Relaxed structures: P4/mmm BaNb4O6(001) on P63/mmc Tc(10-10)

2 cells of BaNb4O6(001) on 3 of Tc(10-10), with [100] along [0001]; the film is strained by +4.7% and −1.9% in the plane and −0.7% along its normal. The learned potential PET-MAD placed the film on the substrate, for up to three pairs of terminations. DFT then relaxed up to 6 Å on each side of the interface, with the rest of the substrate held and the rest of the film rigid, and the same atoms of each slab alone.

The interface (4 Ba, 16 Nb, 24 O and 30 Tc atoms), relaxed in r2SCAN+rVV10:
74
Lattice="0 4.3765 0 -8.1999 0 0 0 0 40.32" pbc="T T F"
Tc -5.469 3.28 6.929
Tc -2.736 3.28 6.929
Tc -0.003 3.28 6.929
Tc -6.829 1.089 7.602
Tc -4.096 1.089 7.602
Tc -1.362 1.089 7.602
Tc -6.835 3.28 9.149
Tc -4.101 3.28 9.149
Tc -1.368 3.28 9.149
Tc -5.468 1.091 9.947
Tc -2.734 1.091 9.947
Tc -0.001 1.091 9.947
Tc -5.467 3.282 11.561
Tc -2.733 3.282 11.561
Tc 0 3.282 11.561
Tc -6.834 1.093 12.334
Tc -4.1 1.094 12.336
Tc -1.367 1.094 12.336
Tc -6.833 3.282 13.884
Tc -4.084 3.281 13.949
Tc -1.382 3.281 13.949
Tc -5.462 1.093 14.736
Tc -2.733 1.091 14.702
Tc -0.004 1.093 14.735
Tc -8.182 3.282 16.177
Tc -5.486 3.282 16.177
Tc -2.734 3.28 16.308
Tc -6.833 1.097 17.006
Tc -4.111 1.09 17.036
Tc -1.355 1.09 17.036
Nb -4.767 3.28 18.835
Nb -0.701 3.279 18.836
O -4.733 1.086 19.059
O -0.736 1.086 19.06
O -6.835 3.259 19.11
O -2.734 3.267 19.18
O -6.834 1.082 21.081
O -2.734 1.083 21.127
Nb -6.833 3.274 21.147
Nb -4.783 1.075 21.182
Nb -0.685 1.076 21.181
Nb -2.735 3.274 21.167
Nb -4.788 3.27 23.149
Nb -0.681 3.27 23.149
O -4.791 1.08 23.259
O -0.677 1.08 23.259
O -6.834 3.265 23.273
O -2.734 3.266 23.293
Ba -6.834 1.083 25.238
Ba -2.734 1.083 25.238
O -4.784 3.271 25.238
O -0.684 3.271 25.238
O -4.783 1.083 27.211
O -0.683 1.083 27.211
O -6.834 3.269 27.198
O -2.735 3.269 27.198
Nb -4.784 3.271 27.303
Nb -0.684 3.271 27.303
O -6.835 1.081 29.321
Nb -4.783 1.077 29.297
O -2.735 1.081 29.321
Nb -0.683 1.077 29.297
Nb -6.832 3.272 29.3
Nb -2.732 3.272 29.3
Nb -4.784 3.273 31.323
Nb -0.684 3.273 31.323
O -4.784 1.084 31.419
O -0.684 1.084 31.419
O -6.835 3.272 31.426
O -2.735 3.272 31.426
Ba -6.833 1.084 33.215
Ba -2.733 1.084 33.215
O -4.79 3.274 33.344
O -0.69 3.274 33.344

The strained slab of P4/mmm BaNb4O6(001) alone (4 Ba, 16 Nb and 24 O atoms), relaxed in r2SCAN+rVV10:
44
Lattice="0 4.3765 0 -8.1999 0 0 0 0 28" pbc="T T F"
O -4.786 1.07 6.912
O -0.686 1.07 6.912
O -6.837 3.266 6.878
O -2.737 3.266 6.878
Nb -4.786 3.284 7
Nb -0.686 3.284 7
Nb -4.786 1.087 8.934
Nb -0.686 1.084 8.934
Nb -6.837 3.272 8.935
Nb -2.737 3.272 8.935
O -6.836 1.084 8.995
O -2.736 1.084 8.996
Nb -4.786 3.271 10.979
Nb -0.686 3.271 10.979
O -4.786 1.083 11.069
O -0.686 1.084 11.069
O -6.836 3.27 11.057
O -2.736 3.27 11.057
Ba -6.838 1.088 13.025
Ba -2.738 1.088 13.025
O -4.787 3.276 13.025
O -0.687 3.276 13.025
O -4.787 1.088 14.998
O -0.687 1.088 14.998
O -6.838 3.274 14.985
O -2.738 3.274 14.985
Nb -4.788 3.276 15.091
Nb -0.688 3.276 15.091
O -6.839 1.085 17.108
Nb -4.786 1.082 17.084
O -2.739 1.085 17.108
Nb -0.686 1.082 17.084
Nb -6.835 3.277 17.088
Nb -2.735 3.277 17.088
Nb -4.787 3.278 19.11
Nb -0.687 3.278 19.11
O -4.787 1.089 19.207
O -0.687 1.089 19.207
O -6.838 3.277 19.213
O -2.739 3.277 19.213
Ba -6.836 1.089 21.002
Ba -2.736 1.089 21.002
O -4.794 3.279 21.131
O -0.694 3.279 21.131

The interface (4 Ba, 16 Nb, 24 O and 30 Tc atoms), relaxed in r2SCAN+rVV10:
74
Lattice="0 4.3765 0 -8.1999 0 0 0 0 40.32" pbc="T T F"
Tc -5.469 3.28 6.829
Tc -2.736 3.28 6.829
Tc -0.003 3.28 6.829
Tc -6.829 1.089 7.502
Tc -4.096 1.089 7.502
Tc -1.362 1.089 7.502
Tc -6.835 3.28 9.05
Tc -4.101 3.28 9.05
Tc -1.368 3.28 9.05
Tc -5.468 1.091 9.847
Tc -2.734 1.091 9.847
Tc -0.001 1.091 9.847
Tc -5.467 3.282 11.462
Tc -2.733 3.282 11.462
Tc 0 3.282 11.462
Tc -6.834 1.092 12.23
Tc -4.087 1.092 12.234
Tc -1.38 1.092 12.234
Tc -6.833 3.282 13.812
Tc -4.088 3.282 13.829
Tc -1.378 3.283 13.829
Tc -5.44 1.093 14.568
Tc -0.028 1.092 14.568
Tc -2.734 1.092 14.699
Tc -5.431 3.282 16.094
Tc -0.033 3.283 16.093
Tc -2.732 3.282 16.157
Tc -6.833 1.094 16.741
Tc -4.235 1.091 17.076
Tc -1.232 1.088 17.075
O -4.618 1.091 19.092
O -0.847 1.09 19.092
Ba -6.833 3.277 19.348
Ba -2.732 3.277 19.408
O -6.832 1.089 21.097
O -4.791 3.278 21.143
O -0.674 3.278 21.143
Nb -4.774 1.09 21.207
O -2.732 1.089 21.167
Nb -0.692 1.089 21.207
Nb -6.833 1.089 23.228
Nb -2.733 1.09 23.244
O -6.833 3.277 23.218
Nb -4.782 3.277 23.237
O -2.733 3.277 23.223
Nb -0.682 3.277 23.237
Nb -4.782 1.089 25.234
Nb -0.682 1.089 25.234
O -6.832 1.088 25.339
O -2.732 1.088 25.339
O -4.785 3.278 25.324
O -0.685 3.278 25.324
O -4.782 1.089 27.299
O -0.682 1.089 27.299
Ba -6.833 3.277 27.298
Ba -2.733 3.277 27.298
O -6.833 1.082 29.248
O -2.733 1.082 29.248
O -4.781 3.275 29.245
O -0.681 3.275 29.245
Nb -4.782 1.089 29.334
Nb -0.681 1.089 29.334
O -6.832 3.273 31.303
O -2.732 3.273 31.303
Nb -6.83 1.086 31.383
Nb -2.731 1.086 31.383
Nb -4.78 3.261 31.393
Nb -0.68 3.261 31.393
Nb -4.778 1.099 33.312
Nb -0.678 1.099 33.312
O -4.782 3.268 33.416
O -0.682 3.268 33.416
O -6.831 1.081 33.455
O -2.731 1.081 33.455

The strained slab of P4/mmm BaNb4O6(001) alone (4 Ba, 16 Nb and 24 O atoms), relaxed in r2SCAN+rVV10:
44
Lattice="0 4.3765 0 -8.1999 0 0 0 0 28" pbc="T T F"
O -4.783 1.087 6.859
O -0.683 1.086 6.859
Ba -6.835 3.276 7.024
Ba -2.734 3.275 7.024
O -6.834 1.087 8.801
O -2.733 1.087 8.801
O -4.784 3.275 8.795
O -0.684 3.275 8.796
Nb -4.784 1.087 8.87
Nb -0.684 1.087 8.871
Nb -6.834 1.087 10.918
Nb -2.734 1.087 10.918
O -6.834 3.275 10.895
Nb -4.783 3.274 10.92
O -2.733 3.275 10.895
Nb -0.683 3.275 10.92
Nb -4.783 1.086 12.911
Nb -0.683 1.086 12.911
O -6.832 1.085 13.016
O -2.732 1.085 13.016
O -4.786 3.276 13.001
O -0.686 3.276 13.001
O -4.783 1.086 14.976
O -0.683 1.086 14.976
Ba -6.834 3.274 14.975
Ba -2.733 3.274 14.975
O -6.833 1.079 16.925
O -2.733 1.079 16.925
O -4.782 3.272 16.922
O -0.682 3.272 16.922
Nb -4.782 1.087 17.012
Nb -0.682 1.087 17.012
O -6.832 3.27 18.98
O -2.732 3.27 18.98
Nb -6.831 1.084 19.06
Nb -2.731 1.084 19.06
Nb -4.78 3.258 19.07
Nb -0.68 3.258 19.07
Nb -4.779 1.096 20.989
Nb -0.679 1.096 20.989
O -6.832 1.078 21.132
O -2.732 1.078 21.132
O -4.783 3.266 21.093
O -0.683 3.266 21.093
